Relaxed structures: Fm-3m KCl(110) on R-3m RbLaO2(10-14)

3 cells of KCl(110) on 3 of RbLaO2(10-14), with [1-1-2] along [20-2-1]; the film is strained by +3.3% and +1.8% in the plane and −1.9% along its normal. The learned potential PET-MAD placed the film on the substrate, for up to three pairs of terminations. DFT then relaxed up to 6 Å on each side of the interface, with the rest of the substrate held and the rest of the film rigid, and the same atoms of each slab alone.

The interface (27 Cl, 27 K, 21 La, 42 O and 21 Rb atoms), relaxed in r2SCAN+rVV10:
138
Lattice="0 7.7844 0 -11.1671 0 0 0 0 50.4" pbc="T T F"
Rb -11.164 4.903 6.963
Rb -7.441 4.903 6.963
Rb -3.719 4.903 6.963
O -9.307 7.276 7.165
O -5.585 7.276 7.165
O -1.862 7.276 7.165
La -7.446 0.943 7.281
La -3.724 0.943 7.281
La -0.002 0.943 7.281
O -9.306 2.611 7.463
O -5.584 2.611 7.463
O -1.861 2.611 7.463
O -11.164 1.218 9.605
O -7.442 1.218 9.605
O -3.72 1.218 9.605
La -9.309 2.841 9.832
La -5.586 2.841 9.832
La -1.864 2.841 9.832
Rb -9.303 6.656 9.899
Rb -5.58 6.656 9.899
Rb -1.858 6.656 9.899
O -7.444 4.396 10.11
O -3.722 4.396 10.11
O 0 4.396 10.11
O -9.306 2.97 12.323
O -5.583 2.97 12.323
O -1.861 2.97 12.323
Rb -7.445 0.664 12.561
Rb -3.722 0.664 12.561
Rb 0 0.664 12.561
La -7.445 4.557 12.561
La -3.722 4.557 12.561
La 0 4.557 12.561
O -9.306 6.144 12.799
O -5.583 6.144 12.799
O -1.861 6.144 12.799
O -7.445 4.75 15.01
O -3.722 4.75 15.01
O 0 4.75 15.01
Rb -9.306 2.445 15.248
Rb -5.583 2.445 15.248
Rb -1.861 2.445 15.248
La -9.306 6.337 15.248
La -5.583 6.337 15.248
La -1.861 6.337 15.248
O -7.445 0.139 15.486
O -3.722 0.139 15.486
O 0 0.139 15.486
O -9.306 6.53 17.698
O -5.583 6.53 17.698
O -1.861 6.53 17.698
La -7.445 0.332 17.936
La -3.722 0.332 17.936
La 0 0.332 17.936
Rb -7.445 4.224 17.936
Rb -3.722 4.224 17.936
Rb 0 4.224 17.936
O -9.306 1.919 18.174
O -5.583 1.919 18.174
O -1.861 1.919 18.174
O -7.436 0.507 20.401
O -3.709 0.527 20.389
O -0.023 0.519 20.41
Rb -1.843 5.976 20.516
La -9.31 2.098 20.647
La -5.592 2.09 20.629
La -1.851 2.073 20.651
Rb -9.287 6.024 20.69
Rb -5.616 6.021 20.664
O -3.711 3.717 20.873
O -0.013 3.679 20.897
O -7.454 3.711 20.952
O -9.36 2.289 22.995
O -5.523 2.308 22.966
O -1.872 2.3 23.205
La -3.7 3.954 23.169
O -1.846 5.404 23.171
Rb -0.053 0.015 23.323
La -7.463 3.821 23.323
La -0.005 3.967 23.286
Rb -3.749 7.733 23.383
Rb -7.315 0.073 23.545
O -5.626 5.299 23.625
O -9.26 5.431 23.582
Cl -7.33 2.223 26.137
K -9.408 6.427 26.087
K -1.951 1.817 26.176
K -5.492 4.785 26.309
Cl -0.178 4.187 26.389
Cl -3.687 7.187 26.491
Cl -11.111 0.428 28.144
K -5.673 0.694 28.33
K -9.305 3.038 28.324
Cl -3.738 3.193 28.315
K -1.877 5.73 28.404
Cl -7.489 5.796 28.357
K -1.87 1.822 30.435
Cl -7.487 1.856 30.539
Cl -0.006 4.409 30.512
K -5.608 4.464 30.504
K -9.349 7.029 30.493
Cl -3.765 7.061 30.521
K -5.614 0.547 32.651
Cl -0.03 0.547 32.651
K -9.336 3.142 32.651
Cl -3.752 3.142 32.651
Cl -7.475 5.737 32.651
K -1.891 5.737 32.651
Cl -7.475 1.844 34.816
K -1.891 1.844 34.816
K -5.614 4.439 34.816
Cl -0.03 4.439 34.816
K -9.336 7.034 34.816
Cl -3.752 7.034 34.816
K -5.614 0.547 36.98
Cl -0.03 0.547 36.98
K -9.336 3.142 36.98
Cl -3.752 3.142 36.98
Cl -7.475 5.737 36.98
K -1.891 5.737 36.98
Cl -7.475 1.844 39.145
K -1.891 1.844 39.145
K -5.614 4.439 39.145
Cl -0.03 4.439 39.145
K -9.336 7.034 39.145
Cl -3.752 7.034 39.145
Cl -0.03 0.551 41.346
Cl -3.752 3.146 41.346
Cl -7.475 5.74 41.346
K -5.608 0.552 41.351
K -9.33 3.147 41.351
K -1.886 5.742 41.351
Cl -7.474 1.841 43.415
K -1.895 1.846 43.366
K -5.617 4.441 43.366
Cl -0.03 4.435 43.415
K -9.339 7.036 43.366
Cl -3.752 7.03 43.415

The strained slab of Fm-3m KCl(110) alone (27 Cl and 27 K atoms), relaxed in r2SCAN+rVV10:
54
Lattice="0 7.7844 0 -11.1671 0 0 0 0 30.24" pbc="T T F"
Cl -7.475 1.837 6.522
Cl -0.03 4.432 6.522
Cl -3.752 7.026 6.522
K -1.895 1.841 6.583
K -5.617 4.435 6.583
K -9.339 7.03 6.583
K -5.611 0.544 8.586
Cl -0.031 0.545 8.611
K -9.334 3.139 8.586
Cl -3.754 3.14 8.611
Cl -7.476 5.735 8.611
K -1.889 5.734 8.586
Cl -7.474 1.841 10.795
K -1.89 1.841 10.809
K -5.612 4.436 10.809
Cl -0.03 4.436 10.795
K -9.335 7.031 10.809
Cl -3.752 7.031 10.795
K -5.613 0.542 12.953
Cl -0.03 0.542 12.953
K -9.336 3.137 12.953
Cl -3.752 3.137 12.953
Cl -7.474 5.732 12.953
K -1.891 5.732 12.953
Cl -7.474 1.84 15.118
K -1.891 1.84 15.118
K -5.613 4.435 15.118
Cl -0.03 4.435 15.118
K -9.336 7.029 15.118
Cl -3.752 7.029 15.118
K -5.613 0.542 17.283
Cl -0.03 0.542 17.283
K -9.336 3.137 17.283
Cl -3.752 3.137 17.283
Cl -7.474 5.732 17.283
K -1.891 5.732 17.283
Cl -7.474 1.84 19.448
K -1.891 1.84 19.448
K -5.613 4.435 19.448
Cl -0.03 4.435 19.448
K -9.336 7.029 19.448
Cl -3.752 7.029 19.448
Cl -0.03 0.546 21.648
Cl -3.752 3.141 21.648
Cl -7.474 5.736 21.648
K -5.608 0.547 21.654
K -9.33 3.142 21.654
K -1.885 5.737 21.654
Cl -7.474 1.836 23.718
K -1.895 1.841 23.668
K -5.617 4.436 23.668
Cl -0.03 4.431 23.718
K -9.339 7.031 23.668
Cl -3.752 7.026 23.718
